Relaxed surfaces of Zn2As2Mg4Te3 (P63/mmc)

Miller indices refer to the conventional cell with roughly a = 4.1 Å, c = 33.9 Å. A slab's termination, or an adsorbate's site, needn't be the most stable one. Unless it was free, the lattice is the bulk crystal's, which may come from another functional.

A (0001) slab (4 As, 8 Mg, 6 Te and 4 Zn atoms), relaxed in r2SCAN+rVV10:
22
Lattice="4.1192 0 0 -2.0596 3.5673 0 0 0 46.5047" pbc="T T F"
Zn 2.06 1.189 7.492
As 0 2.378 7.877
Mg 0 0 9.623
Te 2.06 1.189 11.357
Mg 0 0 13.079
Te 0 2.378 14.802
Mg 0 0 16.526
Te 2.06 1.189 18.248
Mg 0 0 19.977
As 0 2.378 21.53
Zn 2.06 1.189 22.418
Zn 0 2.378 24.087
As 2.06 1.189 24.975
Mg 0 0 26.528
Te 0 2.378 28.257
Mg 0 0 29.979
Te 2.06 1.189 31.702
Mg 0 0 33.426
Te 0 2.378 35.148
Mg 0 0 36.881
As 2.06 1.189 38.627
Zn 0 2.378 39.013

A (10-10) slab (12 As, 24 Mg, 18 Te and 12 Zn atoms), relaxed in r2SCAN+rVV10 with the first 30 atoms held:
66
Lattice="4.1192 0 0 0 33.8658 0 0 0 27.4002" pbc="T T F"
Mg 0 3.285 11.916
Mg 0 6.741 11.916
Mg 0 10.192 11.916
Mg 0 13.648 11.916
Mg 0 20.218 11.916
Mg 0 23.673 11.916
Mg 0 27.125 11.916
Mg 0 30.581 11.916
As 2.06 1.721 13.106
Te 2.06 8.466 13.106
As 2.06 15.212 13.106
Zn 2.06 17.773 13.106
Te 2.06 21.95 13.106
Te 2.06 28.849 13.106
Zn 2.06 33.025 13.106
Zn 0 0.841 14.295
Te 0 5.017 14.295
Te 0 11.916 14.295
Zn 0 16.092 14.295
As 0 18.654 14.295
Te 0 25.399 14.295
As 0 32.145 14.295
Mg 2.06 3.285 15.484
Mg 2.06 6.741 15.484
Mg 2.06 10.192 15.484
Mg 2.06 13.648 15.484
Mg 2.06 20.218 15.484
Mg 2.06 23.673 15.484
Mg 2.06 27.125 15.484
Mg 2.06 30.581 15.484
Te 0 4.906 7.076
Te 0 12.027 7.076
Mg 2.06 3.385 8.431
Mg 2.06 6.5 8.357
Mg 2.06 10.433 8.357
Mg 2.06 13.548 8.431
Te 0 8.466 9.315
As 0 1.692 9.476
As 0 15.24 9.476
Zn 0 17.603 10.012
Zn 0 33.195 10.012
Zn 2.06 1.034 10.749
Zn 2.06 15.899 10.749
Te 2.06 25.399 10.654
Te 2.06 5.041 10.843
Te 2.06 11.892 10.843
As 2.06 18.749 10.755
As 2.06 32.05 10.755
As 0 1.816 16.645
As 0 15.117 16.645
Te 0 21.974 16.558
Te 0 28.825 16.558
Te 0 8.466 16.746
Zn 0 17.967 16.651
Zn 0 32.831 16.651
Zn 2.06 0.67 17.388
Zn 2.06 16.263 17.388
As 2.06 18.625 17.924
As 2.06 32.173 17.924
Te 2.06 25.399 18.086
Mg 0 20.318 18.969
Mg 0 23.433 19.043
Mg 0 27.366 19.043
Mg 0 30.481 18.969
Te 2.06 21.839 20.324
Te 2.06 28.96 20.324

A (11-20) slab (20 As, 40 Mg, 30 Te and 20 Zn atoms), relaxed in r2SCAN+rVV10 with the first 22 atoms held:
110
Lattice="7.1347 0 0 0 33.8658 0 0 0 22.5584" pbc="T T F"
Zn 1.189 0.841 11.279
As 5.946 1.721 11.279
Mg 3.567 3.285 11.279
Te 1.189 5.017 11.279
Mg 3.567 6.741 11.279
Te 5.946 8.466 11.279
Mg 3.567 10.192 11.279
Te 1.189 11.916 11.279
Mg 3.567 13.648 11.279
As 5.946 15.212 11.279
Zn 1.189 16.092 11.279
Zn 5.946 17.773 11.279
As 1.189 18.654 11.279
Mg 3.567 20.218 11.279
Te 5.946 21.95 11.279
Mg 3.567 23.673 11.279
Te 1.189 25.399 11.279
Mg 3.567 27.125 11.279
Te 5.946 28.849 11.279
Mg 3.567 30.581 11.279
As 1.189 32.145 11.279
Zn 5.946 33.025 11.279
Te 1.558 5.01 6.761
Te 5.803 8.466 6.796
Te 1.558 11.923 6.761
Te 5.577 21.943 6.761
Te 1.331 25.399 6.796
Te 5.577 28.856 6.761
As 5.93 1.675 7.065
As 5.93 15.258 7.065
As 1.205 18.608 7.065
As 1.205 32.191 7.065
Zn 1.062 0.748 7.462
Mg 3.675 3.245 7.496
Mg 3.669 6.725 7.468
Mg 3.669 10.207 7.468
Mg 3.675 13.687 7.496
Zn 1.062 16.185 7.462
Zn 6.073 17.681 7.462
Mg 3.46 20.178 7.496
Mg 3.465 23.658 7.468
Mg 3.465 27.14 7.468
Mg 3.46 30.62 7.496
Zn 6.073 33.118 7.462
Mg 0.274 3.332 8.896
Mg 0.022 6.772 8.926
Mg 0.022 10.161 8.926
Mg 0.274 13.601 8.896
Mg 6.861 20.265 8.896
Mg 7.112 23.705 8.926
Mg 7.112 27.094 8.926
Mg 6.861 30.534 8.896
Zn 4.874 0.93 9.221
Te 2.318 8.466 9.235
Zn 4.874 16.002 9.221
Zn 2.26 17.863 9.221
Te 4.817 25.399 9.235
Zn 2.26 32.935 9.221
As 2.454 1.701 9.261
Te 4.965 4.997 9.254
Te 4.965 11.936 9.254
As 2.454 15.232 9.261
As 4.68 18.634 9.261
Te 2.169 21.93 9.254
Te 2.169 28.869 9.254
As 4.68 32.165 9.261
Zn 4.874 0.93 13.337
As 2.454 1.701 13.298
Te 4.965 4.997 13.304
Te 2.318 8.466 13.323
Te 4.965 11.936 13.304
As 2.454 15.232 13.298
Zn 4.874 16.002 13.337
Zn 2.26 17.863 13.337
As 4.68 18.634 13.298
Te 2.169 21.93 13.304
Te 4.817 25.399 13.323
Te 2.169 28.869 13.304
As 4.68 32.165 13.298
Zn 2.26 32.935 13.337
Mg 0.022 6.772 13.633
Mg 0.022 10.161 13.633
Mg 7.112 23.705 13.633
Mg 7.112 27.094 13.633
Mg 0.274 3.332 13.663
Mg 0.274 13.601 13.663
Mg 6.861 20.265 13.663
Mg 6.861 30.534 13.663
Zn 1.062 0.748 15.097
Mg 3.675 3.245 15.062
Mg 3.669 6.725 15.091
Mg 3.669 10.207 15.091
Mg 3.675 13.687 15.062
Zn 1.062 16.185 15.097
Zn 6.073 17.681 15.097
Mg 3.46 20.178 15.062
Mg 3.465 23.658 15.091
Mg 3.465 27.14 15.091
Mg 3.46 30.62 15.062
Zn 6.073 33.118 15.097
As 5.93 1.675 15.493
As 5.93 15.258 15.493
As 1.205 18.608 15.493
As 1.205 32.191 15.493
Te 1.558 5.01 15.798
Te 5.803 8.466 15.762
Te 1.558 11.923 15.798
Te 5.577 21.943 15.798
Te 1.331 25.399 15.762
Te 5.577 28.856 15.798

A (1 0 -1 10) slab (20 As, 40 Mg, 30 Te and 20 Zn atoms), relaxed in r2SCAN+rVV10 with the first 34 atoms held:
110
Lattice="4.1192 0 0 0 49.1882 0 0 0 26.1999" pbc="T T F"
As 2.06 28.168 11.033
Te 2.06 37.982 11.008
As 2.06 8.531 11.074
Te 2.06 18.35 11.053
Te 2.06 47.906 11.099
Zn 0 4.18 11.672
Zn 2.06 6.2 12.072
Te 0 11.663 12.645
As 0 1.849 12.67
Te 0 21.587 12.736
As 0 31.401 12.711
Te 0 41.219 12.691
Zn 2.06 29.932 12.891
Mg 0 8.746 13.026
Mg 2.06 33.34 13.026
Mg 2.06 13.712 13.076
Mg 0 18.676 13.124
Mg 0 38.306 13.076
Mg 2.06 43.27 13.124
Mg 2.06 23.642 13.174
Mg 0 48.236 13.174
Zn 2.06 27.05 13.309
As 0 5.944 13.53
Te 0 15.763 13.509
As 0 25.581 13.489
Te 0 35.394 13.464
Te 0 45.319 13.555
Zn 2.06 1.593 14.128
Zn 0 3.613 14.528
Te 2.06 9.076 15.101
Te 2.06 38.632 15.147
As 2.06 48.45 15.126
Te 2.06 19 15.192
As 2.06 28.813 15.167
As 0 6.779 7.578
Te 0 16.833 7.59
Te 0 26.553 7.629
Te 0 46.366 7.608
Zn 2.06 10.511 7.727
As 0 36.586 7.742
Mg 2.06 18.681 8.212
Zn 2.06 35.407 8.178
Mg 2.06 38.467 8.207
Mg 2.06 48.248 8.235
As 0 11.387 8.339
Mg 0 14.067 8.31
Mg 2.06 28.332 8.331
Te 0 40.729 8.32
Te 0 1.323 8.393
Te 0 20.988 8.375
As 0 30.489 8.425
Mg 0 43.599 8.384
Mg 0 4.217 8.538
Mg 0 23.835 8.468
Zn 2.06 31.756 8.706
Zn 2.06 6.399 8.782
Zn 0 8.018 9.72
As 2.06 33.822 10.104
Te 2.06 14.243 10.2
As 2.06 4.337 10.287
Te 2.06 24.19 10.33
Te 2.06 43.866 10.268
Zn 0 32.456 10.446
Mg 0 35.984 10.426
Mg 2.06 1.591 10.545
Mg 0 16.403 10.5
Mg 2.06 21.234 10.534
Mg 2.06 40.907 10.505
Mg 0 46.016 10.488
Mg 0 26.363 10.573
Mg 2.06 11.236 10.66
Zn 0 29.678 10.785
Zn 0 27.304 15.414
Mg 2.06 45.746 15.54
Mg 0 30.619 15.627
Mg 2.06 6.202 15.655
Mg 0 10.966 15.712
Mg 2.06 16.074 15.695
Mg 2.06 35.748 15.666
Mg 0 40.579 15.699
Mg 0 20.997 15.774
Zn 0 24.525 15.754
As 2.06 3.456 15.913
Te 2.06 13.116 15.932
Te 2.06 32.791 15.87
Te 2.06 42.738 16
As 2.06 23.16 16.096
Zn 0 48.964 16.48
Zn 2.06 1.395 17.417
Zn 2.06 25.225 17.494
Mg 0 3.577 17.662
Mg 0 33.146 17.732
Te 0 6.47 17.807
Mg 0 13.383 17.816
As 0 26.493 17.774
Te 0 35.993 17.825
Te 0 16.253 17.88
Mg 2.06 28.649 17.869
Mg 0 42.914 17.889
As 0 45.594 17.86
Mg 2.06 8.733 17.965
Mg 2.06 18.515 17.993
Zn 2.06 21.575 18.022
Mg 2.06 38.3 17.988
As 0 20.395 18.458
Zn 2.06 46.47 18.473
As 0 1.014 18.622
Te 0 10.616 18.592
Te 0 30.428 18.571
Te 0 40.148 18.61

A (21-30) slab (32 As, 64 Mg, 48 Te and 32 Zn atoms), relaxed in r2SCAN+rVV10 with the first 66 atoms held:
176
Lattice="10.8984 0 0 0 33.8658 0 0 0 26.0055" pbc="T T F"
Zn 0 0.841 11.205
Te 0 5.017 11.205
Te 0 11.916 11.205
Zn 0 16.092 11.205
As 0 18.654 11.205
Te 0 25.399 11.205
As 0 32.145 11.205
Mg 2.335 3.285 11.654
Mg 2.335 6.741 11.654
Mg 2.335 10.192 11.654
Mg 2.335 13.648 11.654
Mg 2.335 20.218 11.654
Mg 2.335 23.673 11.654
Mg 2.335 27.125 11.654
Mg 2.335 30.581 11.654
As 4.671 1.721 12.104
Te 4.671 8.466 12.104
As 4.671 15.212 12.104
Zn 4.671 17.773 12.104
Te 4.671 21.95 12.104
Te 4.671 28.849 12.104
Zn 4.671 33.025 12.104
Zn 7.006 0.841 12.553
Te 7.006 5.017 12.553
Te 7.006 11.916 12.553
Zn 7.006 16.092 12.553
As 7.006 18.654 12.553
Te 7.006 25.399 12.553
As 7.006 32.145 12.553
Mg 9.341 3.285 13.003
Mg 9.341 6.741 13.003
Mg 9.341 10.192 13.003
Mg 9.341 13.648 13.003
Mg 9.341 20.218 13.003
Mg 9.341 23.673 13.003
Mg 9.341 27.125 13.003
Mg 9.341 30.581 13.003
As 0.778 1.721 13.452
Te 0.778 8.466 13.452
As 0.778 15.212 13.452
Zn 0.778 17.773 13.452
Te 0.778 21.95 13.452
Te 0.778 28.849 13.452
Zn 0.778 33.025 13.452
Zn 3.114 0.841 13.902
Te 3.114 5.017 13.902
Te 3.114 11.916 13.902
Zn 3.114 16.092 13.902
As 3.114 18.654 13.902
Te 3.114 25.399 13.902
As 3.114 32.145 13.902
Mg 5.449 3.285 14.351
Mg 5.449 6.741 14.351
Mg 5.449 10.192 14.351
Mg 5.449 13.648 14.351
Mg 5.449 20.218 14.351
Mg 5.449 23.673 14.351
Mg 5.449 27.125 14.351
Mg 5.449 30.581 14.351
As 7.785 1.721 14.801
Te 7.785 8.466 14.801
As 7.785 15.212 14.801
Zn 7.785 17.773 14.801
Te 7.785 21.95 14.801
Te 7.785 28.849 14.801
Zn 7.785 33.025 14.801
Te 1.15 4.939 6.907
Te 1.15 11.994 6.907
Te 5.292 8.466 7.614
Mg 3.099 6.71 7.911
Mg 3.099 10.223 7.911
As 5.396 1.625 7.967
Mg 3.103 3.192 7.999
Mg 3.103 13.741 7.999
As 5.396 15.308 7.967
Te 7.964 4.927 8.149
Te 7.964 12.006 8.149
Te 7.93 25.399 8.259
Zn 5.461 17.74 8.394
Zn 5.461 33.059 8.394
As 7.809 18.614 8.481
As 7.809 32.184 8.481
Zn 7.537 0.747 8.821
Zn 7.537 16.186 8.821
Mg 10.336 3.406 8.907
Mg 10.159 6.496 8.896
Mg 10.159 10.437 8.896
Mg 10.336 13.527 8.907
Te 1.236 21.919 8.989
Te 1.236 28.88 8.989
Mg 9.972 23.66 9.183
Mg 9.972 27.139 9.183
Te 1.372 8.466 9.318
Mg 9.964 20.211 9.264
Mg 9.964 30.587 9.264
As 1.509 1.661 9.399
As 1.509 15.271 9.399
Te 3.837 25.399 9.661
Zn 1.755 17.628 9.801
Zn 1.755 33.171 9.801
Zn 3.992 0.92 9.895
Te 4.042 5.027 9.944
Mg 6.357 6.771 9.924
Mg 6.357 10.162 9.924
Te 4.042 11.905 9.944
Zn 3.992 16.013 9.895
As 3.849 18.786 9.882
As 3.849 32.013 9.882
Mg 6.455 3.309 10.063
Mg 6.455 13.624 10.063
Mg 6.117 23.871 10.299
Mg 6.117 26.928 10.299
Mg 6.257 19.954 10.382
Mg 6.257 30.845 10.382
Te 8.589 8.466 10.566
Te 8.296 21.974 10.718
Te 8.296 28.825 10.718
As 8.62 1.756 10.791
As 8.62 15.176 10.791
Zn 8.534 17.786 10.751
Zn 8.534 33.012 10.751
As 10.063 18.689 15.215
As 10.063 32.109 15.215
Zn 10.149 0.853 15.255
Te 10.387 5.041 15.287
Te 10.387 11.892 15.287
Zn 10.149 16.08 15.255
Te 10.094 25.399 15.44
Mg 1.527 3.021 15.624
Mg 1.527 13.912 15.624
Mg 1.667 6.938 15.707
Mg 1.667 9.995 15.707
Mg 1.329 20.242 15.943
Mg 1.329 30.557 15.943
As 3.935 1.853 16.123
As 3.935 15.08 16.123
Zn 3.792 17.853 16.11
Te 3.743 21.96 16.061
Mg 1.428 23.703 16.082
Mg 1.428 27.095 16.082
Te 3.743 28.838 16.061
Zn 3.792 32.946 16.11
Zn 6.03 0.695 16.204
Zn 6.03 16.238 16.204
Te 3.947 8.466 16.345
As 6.276 18.594 16.606
As 6.276 32.204 16.606
Mg 8.719 3.279 16.742
Mg 8.719 13.654 16.742
Te 6.413 25.399 16.688
Mg 8.711 6.727 16.822
Mg 8.711 10.206 16.822
Te 6.549 4.986 17.017
Te 6.549 11.947 17.017
Mg 8.347 20.339 17.098
Mg 8.523 23.429 17.11
Mg 8.523 27.37 17.11
Mg 8.347 30.46 17.098
Zn 0.248 17.68 17.185
Zn 0.248 33.119 17.185
As 10.874 1.681 17.524
As 10.874 15.252 17.524
Zn 2.324 0.807 17.612
Zn 2.324 16.126 17.612
Te 10.753 8.466 17.746
Te 10.719 21.86 17.856
Te 10.719 28.939 17.856
As 2.389 18.558 18.038
Mg 4.681 20.125 18.006
Mg 4.681 30.674 18.006
As 2.389 32.241 18.038
Mg 4.685 23.643 18.095
Mg 4.685 27.156 18.095
Te 2.492 25.399 18.392
Te 6.635 21.872 19.098
Te 6.635 28.927 19.098

A (10-12) slab (12 As, 24 Mg, 18 Te and 12 Zn atoms), relaxed in r2SCAN+rVV10 with the first 24 atoms held:
66
Lattice="4.1192 0 0 0 34.6092 0 0 0 25.0508" pbc="T T F"
Te 2.06 3.683 10.651
Te 2.06 27.984 10.909
Te 0 24.364 11.362
Mg 0 1.744 11.457
Mg 2.06 19.048 11.457
As 0 13.904 11.589
Zn 2.06 32.071 11.77
Te 2.06 10.434 12.073
Zn 0 16.411 12.117
Mg 0 5.125 12.17
Mg 2.06 22.43 12.17
As 2.06 34.578 12.298
As 0 30.964 12.752
Mg 0 8.503 12.881
Zn 2.06 14.521 12.934
Mg 2.06 25.807 12.881
Te 0 20.498 12.978
Zn 0 33.471 13.28
As 2.06 17.028 13.462
Mg 0 11.884 13.594
Mg 2.06 29.189 13.594
Te 2.06 6.569 13.689
Te 0 2.948 14.141
Te 0 27.249 14.4
Te 0 4.352 6.967
Te 2.06 25.527 7.638
As 2.06 14.597 7.882
Mg 2.06 2.593 7.985
Te 0 11.017 8.392
Mg 0 23.756 8.52
Mg 2.06 5.634 8.582
As 0 0.703 8.727
Mg 0 19.907 8.765
Zn 0 32.902 8.779
Te 2.06 21.642 9.025
Zn 0 14.421 9.097
Zn 2.06 16.606 9.099
As 2.06 31.63 9.28
Mg 2.06 9.384 9.42
Mg 0 26.545 9.439
Mg 2.06 12.571 9.824
Zn 2.06 34.411 9.823
Te 0 7.248 10.045
As 0 17.774 9.967
Mg 0 30.075 10.296
Mg 2.06 0.857 14.755
Te 2.06 23.684 15.005
As 2.06 13.158 15.084
Mg 0 18.362 15.227
Zn 0 31.13 15.228
Mg 2.06 4.387 15.612
Mg 0 21.548 15.631
As 0 33.911 15.771
Te 0 9.29 16.026
Zn 0 14.326 15.952
Zn 2.06 16.512 15.953
Mg 2.06 11.025 16.286
As 2.06 30.229 16.324
Zn 2.06 32.64 16.272
Mg 2.06 7.176 16.53
Mg 0 25.298 16.468
Te 2.06 19.915 16.658
Mg 0 28.339 17.066
As 0 16.335 17.169
Te 0 5.405 17.413
Te 2.06 26.58 18.084

A (11-23) slab (24 As, 48 Mg, 36 Te and 24 Zn atoms), relaxed in r2SCAN+rVV10 with the first 52 atoms held:
132
Lattice="7.1347 0 0 3.5673 34.4249 0 0 0 27.3239" pbc="T T F"
As 8.324 31.253 11.327
Mg 3.567 8.918 11.439
Te 2.378 20.854 11.523
Zn 5.946 32.119 11.485
Te 1.189 10.613 11.748
Mg 7.135 22.55 11.833
Zn 8.324 33.773 11.787
As 2.378 0.215 11.945
Mg 3.567 12.317 12.059
Te 4.756 24.248 12.142
Mg 7.135 1.753 12.225
As 5.946 13.856 12.34
Te 4.756 3.457 12.536
Zn 8.324 14.722 12.498
Mg 7.135 25.945 12.452
Mg 7.135 5.152 12.846
Zn 5.946 16.376 12.8
Te 9.513 27.641 12.761
As 8.324 17.242 12.958
Mg 7.135 29.345 13.072
Te 2.378 6.85 13.155
Mg 3.567 18.781 13.238
As 4.756 30.883 13.353
Mg 7.135 8.548 13.465
Te 5.946 20.484 13.549
Zn 9.513 31.75 13.511
Te 4.756 10.244 13.775
Zn 4.756 33.403 13.813
Mg 3.567 22.18 13.859
As 9.513 34.27 13.971
Mg 7.135 11.948 14.085
Te 8.324 23.878 14.168
Mg 3.567 1.383 14.252
As 2.378 13.486 14.366
Zn 4.756 14.352 14.524
Mg 3.567 25.576 14.478
Te 1.189 3.087 14.562
Zn 2.378 16.006 14.826
Te 5.946 27.271 14.788
Mg 3.567 4.783 14.872
As 4.756 16.873 14.984
Mg 3.567 28.975 15.098
Te 5.946 6.481 15.182
Mg 7.135 18.411 15.265
As 8.324 30.513 15.379
Mg 3.567 8.179 15.491
Zn 5.946 31.38 15.537
Te 2.378 20.115 15.575
Te 1.189 9.874 15.801
Zn 8.324 33.034 15.839
Mg 7.135 21.81 15.885
As 5.946 33.9 15.997
Te 9.401 21.962 7.011
As 8.281 32.097 7.198
Te 5.031 25.079 7.674
Zn 6.039 32.814 7.816
As 2.256 0.912 7.907
Mg 7.854 19.97 7.871
Te 5.083 4.169 7.996
Mg 7.124 23.264 8.023
Zn 8.076 34.343 8.105
As 5.935 14.572 8.183
Te 9.364 28.248 8.338
Mg 7.245 2.364 8.593
Te 2.025 7.668 8.575
Zn 8.174 15.135 8.782
Mg 7.151 26.629 8.76
As 8.502 17.739 8.876
Mg 7.148 5.786 9.014
Mg 7.338 30.301 8.99
Zn 6.185 16.793 9.111
Te 5.796 21.053 9.345
Mg 3.654 23.068 9.322
Zn 9.567 32.361 9.278
As 4.737 31.46 9.387
Te 4.763 10.769 9.471
Mg 3.468 19.34 9.511
Mg 7.049 9.15 9.72
Zn 4.782 34.055 9.788
Mg 3.749 2.197 9.933
As 5.995 0.528 10.005
Mg 3.557 5.681 9.958
Mg 6.721 12.67 10.062
Mg 3.663 26.357 10.055
Te 8.436 24.536 10.178
Zn 4.749 14.893 10.334
As 2.43 14.093 10.399
Te 1.399 3.888 10.569
Te 5.869 28.062 10.737
Mg 3.292 29.597 10.71
Zn 2.467 16.576 10.888
As 4.781 17.587 10.959
Te 5.786 7.082 11.147
Mg 7.235 19.009 11.206
Mg 3.478 11.698 16.096
Te 4.865 23.652 16.149
Mg 7.172 0.958 16.304
As 5.922 13.144 16.37
Zn 8.246 14.143 16.44
Te 4.911 2.745 16.567
As 8.273 16.638 16.926
Mg 6.962 28.711 16.901
Zn 5.961 15.808 16.986
Mg 7.282 25.01 16.969
Te 9.37 27.095 16.991
Mg 7.238 4.264 17.223
Te 2.315 6.125 17.184
Mg 4.005 18.034 17.27
Zn 9.665 31.225 17.276
Mg 3.636 21.555 17.597
As 4.884 30.45 17.643
Zn 4.558 32.928 17.739
Mg 7.232 11.376 17.811
Mg 7.04 7.607 17.868
Te 5.935 19.994 17.864
Mg 3.596 0.731 17.965
Te 4.913 9.66 17.983
As 9.375 33.504 18.112
Zn 4.505 13.927 18.209
Mg 3.617 24.91 18.336
As 2.196 12.99 18.461
Zn 2.522 15.589 18.548
Mg 4.193 28.2 18.556
Mg 3.599 4.082 18.655
Te 8.672 23.114 18.668
Te 1.484 2.277 19.01
As 4.767 16.154 19.138
Mg 3.634 7.441 19.319
Te 5.921 26.304 19.252
Mg 2.834 10.731 19.423
Te 5.744 5.605 19.639
Te 1.297 8.716 20.245

A (10-11) slab (12 As, 24 Mg, 18 Te and 12 Zn atoms), relaxed in r2SCAN+rVV10 with the first 28 atoms held:
66
Lattice="4.1192 0 0 2.0596 34.0532 0 0 0 26.3917" pbc="T T F"
Zn 4.119 17.177 10.861
Mg 2.06 30.039 11.021
Te 4.119 21.331 11.299
Te 2.06 11.228 11.43
Mg 4.119 2.519 11.709
Zn 2.06 15.381 11.868
Te 4.119 28.192 12.022
Mg 4.119 5.956 12.071
As 2.06 17.929 12.136
Mg 4.119 9.389 12.432
Zn 4.119 32.345 12.459
As 2.06 0.84 12.728
Mg 4.119 12.825 12.794
Te 2.06 24.637 12.843
Te 2.06 7.548 13.434
Mg 4.119 19.359 13.483
As 2.06 31.345 13.55
Mg 4.119 22.796 13.845
Zn 2.06 33.893 13.818
As 2.06 14.256 14.141
Mg 4.119 26.229 14.206
Te 4.119 3.993 14.255
Zn 2.06 16.804 14.409
Mg 4.119 29.665 14.568
Te 2.06 20.957 14.847
Te 4.119 10.854 14.978
Mg 2.06 2.146 15.257
Zn 4.119 15.007 15.416
Te 4.119 4.663 7.05
Te 4.119 11.779 7.732
Mg 2.06 3.015 8.237
Mg 2.06 6.119 8.51
Mg 2.06 10.062 8.835
As 4.119 1.194 9.101
Te 4.119 25.075 9.104
Mg 2.06 13.165 9.273
Zn 2.06 32.843 9.417
Te 4.119 7.975 9.655
As 4.119 31.615 10.014
Zn 2.06 0.437 10.306
Mg 2.06 23.49 10.283
Mg 2.06 19.727 10.422
As 4.119 14.799 10.481
Mg 2.06 26.477 10.698
Te 2.06 4.389 10.813
Te 2.06 27.833 15.428
As 4.119 17.597 15.498
Mg 2.06 5.809 15.645
Mg 2.06 8.875 15.94
Zn 2.06 31.796 15.966
Mg 2.06 12.614 16.235
As 4.119 0.554 16.264
Te 4.119 24.365 16.497
Zn 4.119 33.402 16.882
Te 4.119 7.175 17.14
As 4.119 30.998 17.168
Mg 2.06 22.353 17.347
Mg 2.06 19.207 17.533
As 4.119 13.787 17.591
Mg 2.06 26.163 17.756
Zn 4.119 16.903 17.936
Mg 2.06 29.242 18.026
Zn 2.06 15.001 18.28
Te 4.119 20.883 18.635
As 2.06 17.186 19.235
Te 4.119 27.567 19.213

A (11-22) slab (20 As, 40 Mg, 30 Te and 20 Zn atoms), relaxed in r2SCAN+rVV10 with the first 42 atoms held:
110
Lattice="7.1347 0 0 0 34.1154 0 0 0 24.9583" pbc="T T F"
Mg 0 9.123 10.643
Mg 3.567 26.181 10.643
Te 4.756 10.834 10.851
Te 5.946 27.892 10.851
Mg 0 12.553 11.06
Mg 3.567 29.611 11.06
As 2.378 14.106 11.249
As 1.189 31.163 11.249
Zn 4.756 14.98 11.355
Zn 5.946 32.038 11.355
Zn 2.378 16.649 11.558
Zn 1.189 33.706 11.558
As 5.946 0.465 11.665
As 4.756 17.523 11.665
Mg 3.567 2.018 11.854
Mg 0 19.075 11.854
Te 1.189 3.737 12.063
Te 2.378 20.795 12.063
Mg 3.567 5.448 12.271
Mg 0 22.505 12.271
Te 5.946 7.161 12.479
Te 4.756 24.219 12.479
Mg 3.567 8.874 12.688
Mg 0 25.932 12.688
Te 1.189 10.585 12.896
Te 2.378 27.643 12.896
Mg 3.567 12.305 13.105
Mg 0 29.362 13.105
As 5.946 13.857 13.294
As 4.756 30.915 13.294
Zn 1.189 14.731 13.4
Zn 2.378 31.789 13.4
Zn 5.946 16.4 13.603
Zn 4.756 33.458 13.603
As 2.378 0.217 13.709
As 1.189 17.274 13.709
Mg 0 1.769 13.898
Mg 3.567 18.827 13.898
Te 4.756 3.488 14.107
Te 5.946 20.546 14.107
Mg 0 5.199 14.315
Mg 3.567 22.257 14.315
As 1.19 31.756 7.07
As 5.826 0.893 7.535
Te 2.307 21.549 7.478
Te 1.519 4.226 7.572
Zn 6.084 32.478 7.672
Te 5.1 24.767 7.936
Zn 0.952 34.043 7.856
Te 5.704 7.725 8.006
Mg 3.669 2.399 8.167
Mg 0.638 19.678 8.367
Mg 0.026 22.973 8.36
Mg 3.627 5.876 8.459
Te 1.41 11.145 8.456
Te 2.337 27.937 8.593
Mg 3.514 9.317 8.839
Mg 0.083 26.362 8.921
Mg 0.377 30.01 8.963
As 5.767 14.406 9.084
Zn 2.466 32.131 9.15
Mg 3.533 12.769 9.285
As 4.766 31.242 9.313
As 1.286 17.482 9.434
Mg 0.173 2.307 9.464
Zn 0.932 14.981 9.505
Zn 4.822 33.884 9.532
Mg 3.699 22.924 9.646
As 2.44 0.652 9.724
Mg 7.131 5.776 9.698
Zn 6.045 16.722 9.771
Te 5.787 20.865 9.843
Te 4.94 3.999 10.084
Mg 3.409 19.205 10.063
Te 2.258 7.366 10.446
Te 1.31 24.33 10.485
Te 2.258 6.956 14.512
Te 1.31 24.107 14.473
Te 4.94 10.323 14.874
Mg 3.409 29.233 14.895
Te 5.787 27.573 15.115
As 2.44 13.67 15.234
Zn 6.045 31.715 15.187
Mg 7.131 8.546 15.26
Mg 3.699 25.514 15.312
Zn 4.822 14.554 15.426
Mg 0.173 12.016 15.495
As 1.286 30.956 15.524
Zn 0.932 33.457 15.454
As 4.766 17.195 15.645
Mg 3.533 1.553 15.674
Zn 2.466 16.307 15.809
As 5.767 34.032 15.875
Mg 0.377 18.427 15.995
Mg 0.083 22.075 16.038
Mg 3.514 5.005 16.119
Te 2.337 20.5 16.365
Te 1.41 3.177 16.502
Mg 3.627 8.446 16.5
Mg 0.026 25.465 16.598
Mg 0.638 28.76 16.592
Mg 3.669 11.923 16.792
Te 5.704 6.597 16.952
Te 5.1 23.67 17.023
Zn 0.952 14.395 17.103
Zn 6.084 15.96 17.287
Te 1.519 10.096 17.387
As 5.826 13.429 17.424
Te 2.307 26.888 17.48
As 1.19 16.681 17.889
